Relaxed crystal structures

HfRe2 (P63/mmc), relaxed in r2SCAN:
{"group": "P6_3/mmc", "cell": {"a": 5.248, "c": 8.604}, "sites": [["Hf", "4f", "1/3", "2/3", 0.0615], ["Re", "2a", 0, 0, 0], ["Re", "6h", 0.828, 0.656, 0.25]]}

HfOs2 (P63/mmc), relaxed in r2SCAN:
{"group": "P6_3/mmc", "cell": {"a": 5.175, "c": 8.542}, "sites": [["Hf", "4f", "1/3", "2/3", 0.0673], ["Os", "2a", 0, 0, 0], ["Os", "6h", 0.8273, 0.6546, 0.25]]}

HfTaN2 (P63/mmc), relaxed in r2SCAN:
{"group": "P6_3/mmc", "cell": {"a": 3.054, "c": 10.94}, "sites": [["Hf", "2a", 0, 0, 0], ["Ta", "2d", "1/3", "2/3", 0.75], ["N", "4f", "1/3", "2/3", 0.1277]]}

HfTaN2 (P63/mmc), relaxed in r2SCAN:
{"group": "P6_3/mmc", "cell": {"a": 3.002, "c": 11.607}, "sites": [["Hf", "2a", 0, 0, 0], ["Ta", "2b", 0, 0, 0.25], ["N", "4f", "1/3", "2/3", 0.1291]]}

Hf2NbB4N (P63/mmc), relaxed in r2SCAN:
{"group": "P6_3/mmc", "cell": {"a": 3.128, "c": 19.013}, "sites": [["N", "2a", 0, 0, 0], ["Hf", "4f", "1/3", "2/3", 0.0737], ["B", "4e", 0, 0, 0.164], ["B", "4f", "2/3", "1/3", 0.1608], ["Nb", "2c", "1/3", "2/3", 0.25]]}

Hf3Ta2N4 (P63/mmc), relaxed in r2SCAN:
{"group": "P6_3/mmc", "cell": {"a": 3.134, "c": 25.825}, "sites": [["Ta", "4f", "1/3", "2/3", 0.0465], ["N", "4e", 0, 0, 0.095], ["Hf", "4f", "2/3", "1/3", 0.1456], ["N", "4f", "1/3", "2/3", 0.195], ["Hf", "2b", 0, 0, 0.25]]}

Ta2N (P-3m1), relaxed in r2SCAN:
{"group": "P-3m1", "cell": {"a": 3.074, "c": 4.894}, "sites": [["N", "1a", 0, 0, 0], ["Ta", "2d", "1/3", "2/3", 0.2566]]}

HfIr3 (P63/mmc), relaxed in r2SCAN:
{"group": "P6_3/mmc", "cell": {"a": 5.593, "c": 9.067}, "sites": [["Hf", "2a", 0, 0, 0], ["Hf", "2c", "1/3", "2/3", 0.25], ["Ir", "6g", 0.5, 0, 0], ["Ir", "6h", 0.8299, 0.6598, 0.25]]}

Hf2Re3Os (P63/mmc), relaxed in r2SCAN:
{"group": "P6_3/mmc", "cell": {"a": 5.187, "c": 8.717}, "sites": [["Hf", "4f", "1/3", "2/3", 0.0636], ["Os", "2a", 0, 0, 0], ["Re", "6h", 0.828, 0.656, 0.25]]}

HfIr3 (P63/mmc), relaxed in r2SCAN:
{"group": "P6_3/mmc", "cell": {"a": 5.616, "c": 4.517}, "sites": [["Hf", "2c", "1/3", "2/3", 0.25], ["Ir", "6h", 0.8378, 0.6756, 0.25]]}

Hf2TaB4N (P63/mmc), relaxed in r2SCAN:
{"group": "P6_3/mmc", "cell": {"a": 3.123, "c": 18.966}, "sites": [["N", "2a", 0, 0, 0], ["Hf", "4f", "1/3", "2/3", 0.074], ["B", "4e", 0, 0, 0.1645], ["B", "4f", "2/3", "1/3", 0.1615], ["Ta", "2c", "1/3", "2/3", 0.25]]}
